Relaxed structures from a DFT study of interstitial H in amorphous In-Ga-Sn oxide (In:Ga:Sn = 4:1:1)

They can include metastable forms and reference structures, such as a clean host or a free molecule. Learned potentials proposed many of the starting structures, and made any amorphous part.

A periodic cell (Ga10HIn40O95Sn10, charge +1), relaxed in HSE06:
156
Lattice="12.5734 0 0 0 12.5734 0 0 0 12.5734" pbc="T T T"
Sn 8.531 9.164 0.129
Ga 5.134 1.467 0.308
O 4.844 9.225 0.335
Sn 12.221 9.99 0.27
In 11.262 0.487 0.428
O 0.724 1.294 0.366
O 6.732 2.321 0.39
O 3.823 4.462 0.371
In 4.46 6.503 0.415
O 2.571 7.532 0.449
O 1.619 10.51 0.432
In 0.066 3.401 0.576
O 9.283 7.207 0.735
Ga 5.552 10.917 0.788
O 8.753 4.407 0.973
O 11.523 5.434 1.014
O 12.173 8.142 1.036
In 2.241 12.452 1.043
O 6.394 6.259 1.109
In 0.989 6.367 1.094
O 10.755 2.413 1.17
O 3.698 1.611 1.432
In 2.989 9.34 1.584
O 11.569 11.39 1.575
O 3.927 11.363 1.807
O 1.338 4.311 1.877
O 8.584 9.798 1.951
In 7.271 3.224 2.115
Sn 9.845 5.723 2.189
H 7.348 10.653 2.252
In 3.568 3.927 2.47
O 4.125 6.194 2.455
O 6.473 11.119 2.456
O 1.288 9.546 3.043
O 5.744 4.193 3.158
Sn 6.2 6.254 3.177
O 1.09 6.808 3.219
O 9.253 0.244 3.276
In 4.231 0.507 3.254
In 10.414 2.256 3.274
O 10.302 7.264 3.337
O 6.256 1.401 3.418
O 8.161 5.647 3.409
O 6.857 8.167 3.363
O 2.139 12.445 3.367
O 11.883 0.904 3.472
O 10.899 4.468 3.496
In 12.173 8.359 3.485
O 3.845 8.782 3.483
O 8.539 2.887 3.621
Sn 8.833 8.725 3.573
In 10.943 11.621 3.639
In 0.44 4.846 3.898
O 10.608 9.68 3.863
O 3.778 2.453 4.064
Sn 3.142 6.897 4.071
Sn 7.479 12.546 4.127
O 2.618 4.899 4.201
In 5.644 9.743 4.244
Ga 1.841 10.748 4.271
O 7.752 10.596 4.612
In 0.847 0.866 4.829
O 5.13 11.883 4.771
O 0.701 2.967 4.924
O 5.04 6.554 4.873
In 9.033 4.377 4.983
O 0.22 11.316 5.021
In 5.678 2.914 5.081
O 8.754 8.288 5.502
O 12.027 7.893 5.588
O 10.46 2.825 5.684
In 2.584 3.373 5.714
O 2.843 10.747 5.787
O 8.026 0.815 5.869
O 7.218 4.04 5.933
O 0.38 5.357 6.009
O 2.627 7.295 5.98
O 10.289 11.49 6.109
O 2.565 1.043 6.166
O 5.829 9.102 6.229
Ga 4.128 12.511 6.277
Sn 10.271 7.402 6.412
In 10.066 0.958 6.47
O 4.353 3.926 6.493
O 9.725 5.527 6.532
In 8.645 10.255 6.521
O 5.38 1.372 6.741
In 12.074 3.612 6.736
O 12.3 0.831 6.796
In 4.679 7.391 6.788
Sn 0.863 7.069 6.966
In 12.223 11.202 7.027
Ga 2.524 10.107 7.507
O 0.875 9.026 7.645
O 7.194 11.269 7.62
O 1.403 3.277 7.747
In 7.212 4.904 7.743
In 7.226 0.894 7.842
O 9.628 8.803 7.806
O 4.222 11.598 7.865
O 11.58 6.911 7.992
O 3.849 8.929 8.002
Sn 5.578 10.124 7.968
In 1.476 1.092 8.058
O 5.487 6.014 8.112
In 4.508 2.891 8.225
O 9.36 1.249 8.372
O 1.503 11.464 8.407
O 6.581 3.063 8.675
O 11.49 4.012 8.791
O 8.331 6.198 8.833
O 1.558 6.381 8.837
O 11.39 10.727 8.829
O 3.301 1.461 9.042
O 6.279 8.598 9.089
In 11.696 8.727 9.094
In 10.249 5.638 9.243
In 0.986 4.466 9.53
In 8.309 8.308 9.451
O 0.108 1.287 9.687
O 3.798 4.37 9.724
O 6.703 0.609 9.946
In 10.614 2.032 9.866
Ga 5.111 5.681 9.861
O 8.508 10.467 9.998
O 5.435 10.86 10.031
In 4.402 0.141 10.188
O 10.317 7.652 10.233
O 2.917 9.37 10.485
In 1.45 10.824 10.507
In 10.343 11.29 10.476
In 1.944 7.549 10.707
Ga 7.116 11.478 10.655
In 6.896 2.749 10.78
O 8.912 2.946 10.814
In 4.958 8.955 10.804
O 6.431 4.922 10.933
O 4.264 6.937 10.911
O 0.271 8.959 10.88
Ga 1.214 1.401 11.108
O 4.74 2.209 11.204
O 1.721 3.224 11.162
O 2.477 0.028 11.267
O 10.063 0.534 11.332
O 9.775 5.391 11.31
O 11.552 3.256 11.428
Ga 3.535 3.593 11.379
O 7.517 7.993 11.442
O 0.602 6.076 11.486
O 12.278 11.542 11.494
In 11.101 6.953 12.049
In 7.818 5.99 12.128
O 10.306 9.772 12.06
Ga 9.885 3.679 12.189
O 5.237 12.359 12.217
O 7.233 10.711 12.354

A periodic cell (Ga10HIn40O95Sn10, charge +1), relaxed in r2SCAN:
156
Lattice="12.5734 0 0 0 12.5734 0 0 0 12.5734" pbc="T T T"
Sn 8.54 9.191 0.239
In 11.28 0.573 0.272
O 0.782 1.304 0.318
Ga 5.145 1.46 0.318
Sn 12.21 10.007 0.267
O 6.751 2.329 0.355
O 3.814 4.498 0.352
In 4.487 6.531 0.412
O 2.578 7.537 0.439
O 4.863 9.22 0.353
O 1.606 10.489 0.377
In 0.095 3.41 0.595
O 9.265 7.181 0.739
Ga 5.584 10.909 0.854
O 8.822 4.297 1.01
O 11.551 5.438 1.033
In 2.199 12.443 0.996
O 6.424 6.241 1.095
In 1.002 6.381 1.122
O 12.16 8.166 1.085
O 3.676 1.652 1.403
O 11.056 2.278 1.466
O 11.646 11.511 1.544
In 2.974 9.352 1.569
O 3.841 11.379 1.779
O 1.37 4.329 1.893
O 9.008 9.833 2.007
In 7.312 3.086 2.159
Sn 9.861 5.736 2.192
In 3.566 3.906 2.432
O 4.143 6.176 2.453
O 6.283 11.033 2.562
O 8.951 0.274 2.777
O 1.294 9.579 3.033
O 5.776 4.178 3.148
In 4.161 0.502 3.227
Sn 6.226 6.238 3.158
In 10.439 11.511 3.233
O 6.2 1.417 3.25
O 1.094 6.827 3.25
O 6.894 8.168 3.277
In 10.457 2.298 3.404
O 8.188 5.63 3.415
O 10.322 7.288 3.361
O 2.045 12.457 3.369
In 12.176 8.42 3.521
O 3.824 8.763 3.472
O 10.877 4.501 3.559
Sn 8.832 8.746 3.644
O 8.521 2.837 3.78
Sn 7.29 12.351 3.76
In 0.439 4.848 3.911
O 3.761 2.447 4.046
Sn 3.153 6.873 4.078
O 10.628 9.725 4.12
O 2.616 4.877 4.208
In 5.619 9.715 4.184
O 11.258 0.624 4.256
Ga 1.909 10.715 4.308
O 7.891 10.568 4.575
O 0.626 2.863 4.82
O 5.179 11.955 4.763
In 0.721 0.734 4.859
O 5.085 6.574 4.87
H 8.141 1.72 5.037
In 9.043 4.456 5.034
In 5.622 2.997 5.052
O 0.382 11.214 5.203
O 8.061 0.859 5.53
O 12.046 7.819 5.599
O 8.691 8.193 5.56
In 2.531 3.289 5.671
O 10.399 2.9 5.773
O 3.033 10.691 5.764
O 7.215 4.028 5.954
O 0.397 5.276 6.034
O 2.662 7.305 5.993
O 2.584 1.018 6.146
O 5.904 9.162 6.205
In 10.191 0.875 6.32
Ga 4.19 12.553 6.273
O 4.283 3.968 6.456
Sn 10.281 7.406 6.45
O 10.243 11.41 6.45
In 8.598 10.2 6.552
O 5.447 1.445 6.704
O 9.584 5.562 6.702
In 12.097 3.504 6.779
In 4.743 7.436 6.789
O 12.32 0.874 6.877
Sn 0.894 7.02 6.961
In 12.216 11.122 7.092
Ga 2.519 10.065 7.45
O 7.186 11.393 7.524
O 0.9 8.988 7.645
O 1.445 3.254 7.723
In 7.259 0.975 7.828
In 7.27 4.941 7.758
O 9.676 8.8 7.854
O 4.311 11.732 7.914
O 11.609 6.855 8.01
O 3.897 8.981 7.994
Sn 5.61 10.198 7.966
In 1.523 1.05 8.056
O 5.483 5.997 8.097
O 9.339 1.314 8.201
In 4.496 2.948 8.192
O 1.577 11.444 8.372
O 6.567 3.097 8.669
O 1.615 6.4 8.833
O 11.525 3.978 8.858
O 8.27 6.193 9.019
O 6.305 8.61 9.032
O 11.594 10.691 8.989
O 3.297 1.529 9.064
In 11.736 8.662 9.127
In 10.234 5.613 9.227
In 1.087 4.48 9.494
In 8.32 8.336 9.501
O 0.114 1.281 9.679
O 3.745 4.399 9.725
In 10.592 2.018 9.771
Ga 5.097 5.69 9.848
O 6.719 0.641 9.957
O 8.465 10.514 9.952
O 5.487 10.867 10.05
In 4.415 0.143 10.149
O 10.313 7.641 10.246
O 2.929 9.388 10.472
In 1.412 10.816 10.464
In 10.318 11.265 10.457
O 8.889 3.033 10.655
In 1.982 7.553 10.742
Ga 7.127 11.535 10.739
In 6.867 2.756 10.773
In 4.986 8.975 10.802
O 4.272 6.961 10.896
O 0.274 8.923 10.939
O 6.379 4.926 10.963
Ga 1.262 1.409 11.067
O 2.494 0.005 11.213
O 9.963 0.543 11.247
O 4.72 2.203 11.211
O 1.693 3.251 11.179
O 9.804 5.417 11.326
Ga 3.528 3.596 11.385
O 0.607 6.064 11.493
O 7.488 8.065 11.492
O 12.253 11.582 11.5
O 11.427 3.025 11.574
O 10.303 9.758 12.041
Ga 9.808 3.72 12.092
In 7.808 6.024 12.084
In 11.134 6.987 12.061
O 5.283 12.343 12.237
O 7.291 10.755 12.438

A periodic cell (Ga10HIn40O95Sn10, charge +1), relaxed in HSE06:
156
Lattice="12.5734 0 0 0 12.5734 0 0 0 12.5734" pbc="T T T"
Sn 8.546 9.198 0.22
In 11.31 0.584 0.257
O 0.805 1.319 0.3
Ga 5.148 1.465 0.318
O 4.842 9.246 0.338
Sn 12.215 10.012 0.253
O 6.742 2.347 0.363
O 3.818 4.482 0.35
In 4.464 6.516 0.427
O 1.6 10.5 0.398
O 2.583 7.54 0.471
In 0.072 3.416 0.629
O 9.269 7.172 0.748
Ga 5.58 10.911 0.854
O 8.832 4.294 1.019
O 11.535 5.439 1.04
In 2.212 12.452 0.98
O 6.402 6.263 1.104
In 0.982 6.406 1.135
O 12.154 8.186 1.08
O 3.685 1.641 1.407
O 11.111 2.238 1.512
O 11.62 11.511 1.511
In 2.97 9.362 1.583
O 3.826 11.39 1.781
O 1.363 4.348 1.887
O 8.956 9.816 1.996
In 7.324 3.06 2.172
Sn 9.863 5.739 2.2
In 3.566 3.914 2.435
O 4.142 6.14 2.466
O 6.253 11.023 2.575
O 8.906 0.241 2.772
O 1.303 9.573 3.061
In 4.151 0.503 3.23
O 5.802 4.171 3.153
Sn 6.229 6.225 3.163
In 10.424 11.533 3.196
O 6.203 1.411 3.274
O 1.093 6.829 3.258
O 10.323 7.3 3.349
O 6.905 8.141 3.31
In 10.502 2.333 3.434
O 8.195 5.625 3.413
O 2.037 12.468 3.385
In 12.175 8.431 3.535
O 3.841 8.73 3.456
O 10.898 4.513 3.559
Sn 8.838 8.745 3.634
O 8.555 2.833 3.77
Sn 7.27 12.332 3.767
In 0.45 4.859 3.918
O 3.773 2.457 4.033
Sn 3.156 6.862 4.078
O 10.624 9.747 4.066
O 2.607 4.871 4.212
In 5.627 9.688 4.183
O 11.246 0.623 4.251
Ga 1.896 10.733 4.32
O 7.863 10.558 4.581
O 0.625 2.864 4.821
O 5.16 11.961 4.759
In 0.705 0.733 4.865
O 5.078 6.566 4.867
H 8.152 1.698 5.021
In 9.031 4.453 5.029
In 5.629 2.988 5.054
O 0.382 11.225 5.23
O 8.068 0.848 5.52
O 8.727 8.222 5.548
O 12.041 7.835 5.607
In 2.536 3.266 5.655
O 10.409 2.895 5.77
O 3.019 10.678 5.767
O 7.213 4.037 5.957
O 0.393 5.293 6.036
O 2.657 7.279 5.993
O 2.589 1.016 6.146
O 5.879 9.151 6.208
In 10.187 0.877 6.319
Ga 4.198 12.551 6.277
O 4.28 3.925 6.455
Sn 10.284 7.413 6.453
In 8.606 10.203 6.543
O 10.233 11.42 6.459
O 9.653 5.56 6.64
O 5.473 1.435 6.713
In 12.082 3.541 6.765
In 4.727 7.433 6.781
O 12.319 0.853 6.877
Sn 0.889 7.027 6.966
In 12.201 11.15 7.103
Ga 2.513 10.06 7.448
O 7.189 11.365 7.536
O 1.426 3.238 7.687
O 0.911 8.97 7.662
In 7.267 0.945 7.838
In 7.245 4.932 7.764
O 9.655 8.791 7.852
O 4.32 11.718 7.902
In 1.524 1.044 8.046
O 11.607 6.874 8.009
O 3.896 8.979 7.99
Sn 5.604 10.184 7.966
O 5.49 6.021 8.102
O 9.338 1.325 8.195
In 4.515 2.929 8.191
O 1.568 11.438 8.38
O 6.566 3.101 8.68
O 1.584 6.375 8.85
O 11.525 3.992 8.855
O 8.308 6.205 8.932
O 3.307 1.517 9.044
O 11.557 10.678 8.971
O 6.301 8.633 9.068
In 11.74 8.665 9.131
In 10.25 5.635 9.229
In 1.099 4.44 9.435
In 8.32 8.332 9.496
O 0.122 1.315 9.668
O 3.786 4.391 9.713
In 10.59 2.022 9.775
Ga 5.108 5.702 9.854
O 6.716 0.634 9.956
O 8.47 10.512 9.976
O 5.463 10.874 10.052
In 4.421 0.153 10.154
O 10.329 7.641 10.25
O 2.907 9.364 10.471
In 1.424 10.818 10.465
In 10.323 11.256 10.463
O 8.888 3.007 10.67
Ga 7.112 11.518 10.734
In 6.868 2.763 10.776
In 1.954 7.55 10.762
In 4.948 8.984 10.802
O 6.415 4.944 10.947
O 4.277 6.957 10.916
O 0.277 8.952 10.928
Ga 1.271 1.425 11.054
O 1.708 3.266 11.126
O 2.495 0.011 11.199
O 10.01 0.539 11.234
O 4.725 2.206 11.211
O 9.779 5.425 11.311
Ga 3.536 3.603 11.371
O 7.536 8.053 11.489
O 12.269 11.578 11.486
O 11.416 3.025 11.608
O 0.583 6.126 11.551
O 10.307 9.767 12.045
Ga 9.796 3.74 12.082
In 7.801 6.034 12.12
In 11.118 6.983 12.074
O 5.285 12.35 12.244
O 7.279 10.742 12.431

A periodic cell (Ga10HIn40O95Sn10, charge +1), relaxed in r2SCAN:
156
Lattice="12.5734 0 0 0 12.5734 0 0 0 12.5734" pbc="T T T"
Sn 8.536 9.18 0.18
Ga 5.194 1.461 0.326
Sn 12.195 9.97 0.271
In 11.279 0.478 0.391
O 0.742 1.268 0.352
O 6.766 2.386 0.38
O 3.837 4.424 0.421
In 4.506 6.451 0.412
O 2.583 7.496 0.415
O 4.938 9.172 0.439
O 1.594 10.465 0.387
In 0.14 3.398 0.502
O 9.296 7.215 0.657
O 8.855 4.484 0.865
Ga 5.635 10.924 0.91
O 11.569 5.446 0.997
O 12.16 8.114 1.036
O 10.771 2.443 1.083
O 6.457 5.942 1.121
In 1.002 6.357 1.096
In 2.22 12.422 1.058
O 3.757 1.593 1.468
In 2.989 9.306 1.558
O 11.55 11.381 1.568
O 3.859 11.297 1.733
In 7.09 3.815 1.799
O 1.345 4.275 1.897
O 8.77 9.838 1.966
Sn 9.867 5.793 2.123
In 3.525 3.796 2.492
O 4.17 6.372 2.455
O 6.218 11.36 2.653
O 1.209 9.565 3.005
In 4.332 0.387 3.235
In 10.39 2.248 3.191
O 5.625 4.232 3.224
Sn 6.136 6.313 3.246
O 1.065 6.8 3.228
O 9.262 0.303 3.344
O 8.394 2.952 3.3
O 8.111 5.61 3.33
O 6.793 8.215 3.271
O 11.905 0.907 3.367
O 10.257 7.279 3.354
O 2.177 12.387 3.37
O 10.802 4.461 3.456
In 12.13 8.359 3.485
O 6.304 1.449 3.559
H 7.747 2.245 3.551
Sn 8.775 8.808 3.605
O 3.717 8.866 3.571
In 10.947 11.612 3.623
In 0.41 4.828 3.883
O 10.597 9.684 4.016
Sn 7.424 12.402 4.033
O 3.719 2.356 4.1
Sn 3.101 6.913 4.09
O 2.627 4.894 4.179
In 5.572 9.783 4.244
Ga 1.85 10.689 4.277
O 7.77 10.5 4.624
In 0.874 0.851 4.752
O 0.691 2.941 4.872
In 9.007 4.401 4.91
O 5.005 6.59 4.926
O 5.067 11.873 4.909
O 0.218 11.344 5.023
In 5.617 2.861 5.102
O 10.372 2.802 5.508
O 8.646 8.191 5.498
O 12.001 7.814 5.577
In 2.558 3.378 5.733
O 7.931 0.765 5.803
O 2.784 10.716 5.842
O 7.223 3.973 5.869
O 0.294 5.267 5.994
O 2.58 7.258 6.012
O 10.25 11.491 6.105
O 2.512 1.028 6.196
O 5.781 9.125 6.242
In 9.955 0.954 6.371
Sn 10.217 7.373 6.379
Ga 4.072 12.52 6.353
O 4.333 3.951 6.5
O 9.521 5.518 6.591
In 8.611 10.236 6.553
In 12.058 3.43 6.694
O 12.223 0.953 6.77
O 5.311 1.387 6.819
In 4.648 7.404 6.839
Sn 0.811 6.975 6.971
In 12.172 11.272 7.022
Ga 2.42 10.035 7.519
O 7.159 11.269 7.633
In 7.252 4.91 7.67
O 0.823 8.944 7.667
In 7.186 0.888 7.821
O 1.39 3.271 7.764
O 9.604 8.786 7.783
O 11.515 6.852 7.972
O 3.792 8.93 8.04
Sn 5.529 10.137 8.005
O 4.194 11.649 7.972
In 1.46 1.079 8.064
O 5.489 5.976 8.089
O 9.318 1.259 8.309
In 4.478 2.918 8.255
O 1.445 11.43 8.412
O 6.586 3.084 8.654
O 11.403 3.92 8.707
O 1.519 6.311 8.831
O 11.326 10.727 8.794
O 8.234 6.175 8.961
O 3.24 1.498 9.111
O 6.243 8.562 9.067
In 11.671 8.72 9.06
In 10.193 5.6 9.168
In 8.279 8.335 9.458
In 0.87 4.419 9.596
O 0.114 1.263 9.694
In 10.61 2.019 9.793
O 3.815 4.38 9.76
Ga 5.158 5.667 9.85
O 6.702 0.618 9.956
O 8.459 10.481 10.016
O 5.45 10.837 10.083
In 4.402 0.131 10.183
O 10.261 7.679 10.198
O 2.964 9.334 10.547
In 10.316 11.288 10.464
In 1.474 10.772 10.551
In 1.981 7.503 10.674
Ga 7.095 11.511 10.738
In 6.92 2.73 10.753
O 8.946 2.988 10.76
O 4.313 6.914 10.921
O 0.258 8.882 10.866
In 5.039 8.934 10.894
O 6.429 4.895 10.969
Ga 1.267 1.365 11.087
O 4.747 2.183 11.217
O 1.741 3.197 11.219
O 9.879 5.391 11.25
O 10.044 0.557 11.303
O 11.636 3.288 11.331
O 2.505 12.556 11.286
Ga 3.559 3.577 11.399
O 0.631 6.003 11.452
O 7.43 8.039 11.477
O 12.263 11.526 11.474
In 7.897 6.018 11.978
In 11.164 6.98 11.969
O 10.306 9.751 12.021
Ga 9.965 3.67 12.133
O 5.323 12.346 12.255
O 7.272 10.744 12.435

A periodic cell (Ga10HIn40O95Sn10, charge +1), relaxed in HSE06:
156
Lattice="12.5734 0 0 0 12.5734 0 0 0 12.5734" pbc="T T T"
Sn 8.544 9.191 0.169
O 0.756 1.284 0.342
Ga 5.194 1.475 0.331
Sn 12.203 9.982 0.267
In 11.297 0.49 0.359
O 6.749 2.421 0.378
O 3.831 4.411 0.416
In 4.486 6.432 0.423
O 2.592 7.501 0.45
O 4.923 9.211 0.421
O 1.593 10.478 0.41
In 0.123 3.41 0.513
O 9.302 7.214 0.669
O 8.863 4.487 0.875
Ga 5.639 10.936 0.912
O 11.557 5.455 1.008
O 12.158 8.135 1.029
O 10.781 2.428 1.09
O 6.444 5.947 1.124
In 0.989 6.381 1.106
In 2.227 12.43 1.055
O 3.764 1.591 1.476
O 11.549 11.405 1.544
In 2.994 9.321 1.568
O 3.853 11.315 1.746
In 7.104 3.823 1.804
O 1.333 4.288 1.888
O 8.722 9.814 1.962
Sn 9.869 5.797 2.132
In 3.536 3.812 2.498
O 4.168 6.32 2.463
O 6.219 11.342 2.662
O 1.214 9.553 3.035
In 4.316 0.391 3.244
In 10.379 2.248 3.181
O 5.643 4.226 3.222
Sn 6.133 6.303 3.248
O 1.057 6.793 3.235
O 9.251 0.297 3.349
O 8.389 2.938 3.302
O 8.11 5.596 3.322
O 10.253 7.288 3.349
O 6.803 8.189 3.309
O 11.881 0.915 3.404
O 2.154 12.402 3.373
O 10.8 4.454 3.452
In 12.13 8.36 3.506
O 3.749 8.817 3.539
O 6.305 1.43 3.582
H 7.748 2.232 3.55
Sn 8.78 8.809 3.603
In 10.941 11.623 3.593
In 0.414 4.825 3.884
O 10.6 9.701 3.967
Sn 7.423 12.389 4.031
O 3.738 2.368 4.093
Sn 3.101 6.9 4.086
O 2.618 4.886 4.176
In 5.574 9.771 4.244
Ga 1.812 10.714 4.285
O 7.764 10.499 4.629
In 0.859 0.858 4.763
O 0.7 2.944 4.876
In 9.005 4.397 4.905
O 4.995 6.575 4.921
O 5.034 11.862 4.896
O 0.193 11.365 5.038
In 5.631 2.852 5.106
O 10.372 2.802 5.514
O 8.684 8.229 5.497
O 11.99 7.82 5.59
In 2.571 3.359 5.716
O 7.929 0.731 5.809
O 2.757 10.681 5.83
O 7.23 3.972 5.876
O 0.28 5.27 5.992
O 2.573 7.226 6.006
O 10.24 11.501 6.133
O 2.516 1.018 6.19
O 5.762 9.116 6.241
In 9.941 0.962 6.364
Sn 10.215 7.379 6.393
Ga 4.084 12.521 6.355
O 4.334 3.915 6.499
O 9.542 5.531 6.54
In 8.616 10.239 6.552
In 12.057 3.434 6.684
O 12.228 0.959 6.778
O 5.332 1.376 6.823
In 4.636 7.398 6.825
Sn 0.805 6.966 6.972
In 12.154 11.313 7.035
Ga 2.415 10.019 7.509
O 7.157 11.242 7.641
O 1.389 3.257 7.736
In 7.242 4.91 7.671
O 0.842 8.902 7.694
In 7.192 0.857 7.824
O 9.591 8.782 7.791
O 4.195 11.622 7.949
O 11.51 6.855 7.973
O 3.794 8.92 8.03
Sn 5.522 10.121 8.001
In 1.476 1.076 8.058
O 5.5 6 8.091
O 9.318 1.28 8.296
In 4.501 2.907 8.255
O 1.437 11.421 8.401
O 6.587 3.095 8.663
O 11.413 3.932 8.707
O 1.491 6.287 8.846
O 11.331 10.711 8.794
O 8.27 6.184 8.899
O 3.267 1.483 9.088
O 6.245 8.589 9.105
In 11.681 8.714 9.06
In 10.21 5.614 9.183
In 0.888 4.384 9.54
In 8.283 8.332 9.46
O 0.128 1.29 9.681
In 10.607 2.023 9.789
O 3.852 4.377 9.753
Ga 5.172 5.682 9.854
O 6.702 0.614 9.952
O 8.469 10.479 10.026
O 5.429 10.849 10.085
In 4.41 0.142 10.201
O 10.283 7.678 10.207
O 2.937 9.317 10.538
In 1.472 10.775 10.537
In 10.327 11.271 10.463
In 1.946 7.506 10.688
Ga 7.089 11.496 10.724
In 6.922 2.742 10.751
O 8.946 2.961 10.778
O 4.327 6.914 10.943
O 0.26 8.913 10.858
In 4.996 8.95 10.892
O 6.465 4.915 10.951
Ga 1.268 1.377 11.081
O 4.747 2.186 11.219
O 1.745 3.211 11.172
O 9.861 5.394 11.249
O 10.084 0.546 11.273
O 11.627 3.284 11.349
O 2.499 12.559 11.269
Ga 3.56 3.582 11.385
O 0.615 6.055 11.501
O 7.479 8.035 11.477
O 12.277 11.524 11.469
In 7.896 6.029 12.01
In 11.152 6.976 11.987
O 10.311 9.768 12.035
Ga 9.958 3.678 12.13
O 5.326 12.361 12.268
O 7.272 10.743 12.425

A periodic cell (Ga10HIn40O95Sn10, charge -1), relaxed in r2SCAN:
156
Lattice="12.5734 0 0 0 12.5734 0 0 0 12.5734" pbc="T T T"
Sn 8.496 9.056 0.162
Sn 12.16 9.95 0.234
O 0.755 1.278 0.345
Ga 5.164 1.401 0.306
In 11.316 0.468 0.405
O 6.727 2.334 0.373
O 3.824 4.54 0.415
O 2.504 7.51 0.413
O 1.563 10.483 0.403
In 0.118 3.398 0.511
In 4.495 6.628 0.45
O 4.776 9.037 0.527
O 9.287 7.142 0.703
O 8.77 4.379 0.962
O 11.543 5.418 0.997
O 12.146 8.102 1.022
Ga 5.558 10.835 0.962
O 10.777 2.419 1.11
O 6.425 6.206 1.126
In 0.982 6.326 1.087
In 2.22 12.431 1.053
O 3.721 1.563 1.437
In 2.894 9.303 1.603
O 11.569 11.363 1.568
O 3.831 11.276 1.766
O 1.347 4.28 1.894
O 8.788 9.803 1.912
In 7.234 3.243 2.11
Sn 9.84 5.732 2.178
In 3.58 3.911 2.476
O 4.136 6.288 2.478
O 6.239 11.347 2.636
O 1.211 9.579 3.036
O 9.296 0.256 3.214
In 4.309 0.426 3.225
In 10.432 2.256 3.225
O 5.709 4.219 3.177
Sn 6.196 6.282 3.193
O 1.088 6.819 3.214
O 10.277 7.277 3.342
O 6.809 8.223 3.304
O 11.927 0.904 3.392
O 6.265 1.468 3.409
O 8.153 5.653 3.408
O 2.166 12.416 3.386
O 10.903 4.481 3.487
In 12.133 8.348 3.469
O 8.559 2.901 3.577
Sn 8.786 8.812 3.582
O 3.74 8.865 3.583
In 10.964 11.607 3.621
In 0.443 4.852 3.893
O 10.606 9.682 3.998
Sn 7.476 12.489 3.957
O 3.752 2.421 4.065
Sn 3.141 6.925 4.107
O 2.634 4.916 4.202
In 5.618 9.819 4.237
Ga 1.853 10.722 4.291
O 7.804 10.557 4.583
In 0.861 0.866 4.802
O 0.702 2.965 4.908
O 5.053 6.594 4.912
O 5.07 11.912 4.877
In 9.038 4.377 4.964
O 0.22 11.337 5.032
In 5.666 2.883 5.078
O 8.684 8.223 5.496
O 10.455 2.822 5.626
O 12.037 7.868 5.577
In 2.586 3.387 5.722
O 7.963 0.788 5.765
O 2.799 10.777 5.846
O 7.207 4.051 5.886
O 0.379 5.339 6.005
O 2.619 7.319 6.015
O 10.269 11.504 6.101
O 2.534 1.069 6.19
O 5.818 9.178 6.25
Ga 4.083 12.538 6.328
In 9.99 0.967 6.407
Sn 10.259 7.399 6.381
O 4.353 3.968 6.495
In 8.622 10.244 6.518
O 9.711 5.508 6.556
In 12.078 3.568 6.726
O 12.261 0.89 6.791
O 5.32 1.418 6.757
In 4.685 7.46 6.824
Sn 0.852 7.056 6.981
In 12.188 11.239 7.043
Ga 2.468 10.108 7.542
O 7.194 11.29 7.6
In 7.181 4.951 7.689
O 0.834 9.036 7.652
In 7.176 0.897 7.778
O 1.399 3.321 7.774
O 9.641 8.809 7.784
O 11.57 6.9 7.986
O 3.819 8.978 8.032
Sn 5.577 10.171 8.048
O 4.209 11.669 7.951
In 1.454 1.116 8.059
O 5.435 6.019 8.114
O 9.316 1.281 8.327
In 4.481 2.938 8.254
O 1.471 11.474 8.439
O 6.564 3.155 8.63
O 11.449 3.986 8.756
O 8.285 6.231 8.822
O 1.59 6.399 8.828
O 11.317 10.759 8.831
O 3.23 1.531 9.094
O 6.247 8.566 9.075
In 11.674 8.752 9.091
In 10.205 5.63 9.192
In 8.29 8.335 9.456
In 0.959 4.503 9.608
O 0.149 1.324 9.699
O 6.489 0.726 9.788
In 10.642 2.083 9.789
O 3.764 4.409 9.775
Ga 5.11 5.704 9.877
In 4.404 0.132 10.119
O 8.411 10.423 10.058
O 5.521 10.887 10.075
O 10.304 7.636 10.209
In 10.219 11.317 10.476
O 3.021 9.407 10.57
In 1.483 10.799 10.566
In 6.877 2.694 10.724
In 2.029 7.561 10.699
O 8.905 2.935 10.787
O 6.389 4.866 10.935
O 4.308 6.987 10.924
O 0.297 8.907 10.858
Ga 7.133 11.623 10.932
In 5.143 9.01 10.964
Ga 1.305 1.407 11.083
O 4.694 2.193 11.249
O 2.524 0.009 11.284
O 10.228 0.624 11.258
O 1.739 3.238 11.252
O 9.778 5.353 11.274
O 11.584 3.324 11.369
Ga 3.566 3.627 11.443
O 0.625 6.012 11.414
O 7.49 7.869 11.417
O 12.242 11.495 11.464
H 8.095 0.006 11.706
In 11.113 6.907 12
O 10.256 9.73 12.016
In 7.811 5.892 12.102
Ga 9.9 3.631 12.172
O 5.332 12.276 12.271
O 6.94 10.279 12.366
